Relaxed point defects in Ba2K6Pt15 (R-3m)

Each is one defect in a periodic cell, named by the atoms that it adds and removes. Nearby atoms may have rearranged, and its site needn't be the most stable one. Unless it was free, the lattice is the bulk crystal's, which may come from another functional.

One interstitial H atom (Ba2HK6Pt15), relaxed in r2SCAN with the lattice free:
24
Lattice="5.4715 3.159 -9.3444 -5.4715 3.159 -9.3444 0 0 14.0166" pbc="T T T"
Pt -1.366 5.524 -16.154
Pt 1.308 5.524 -16.154
Ba -0.029 6.296 -13.405
Ba -0.029 6.296 -9.943
K -2.949 4.61 -8.789
K 2.891 4.61 -8.789
Pt -0.029 4.709 -7.203
H -0.029 6.296 -6.221
K -2.591 4.817 -5.233
K 2.533 4.817 -5.233
K -0.029 3.35 -4.117
Pt -2.738 3.147 -2.343
Pt 2.68 3.147 -2.343
K -0.029 2.936 -0.561
Pt -2.754 4.723 0
Pt 2.696 4.723 0
Pt -4.126 3.93 2.141
Pt 4.068 3.93 2.141
Pt -1.402 3.898 2.329
Pt 1.344 3.898 2.329
Pt -0.029 1.522 2.534
Pt -0.029 3.124 4.672
Pt -1.419 2.365 7.001
Pt 1.361 2.365 7.001
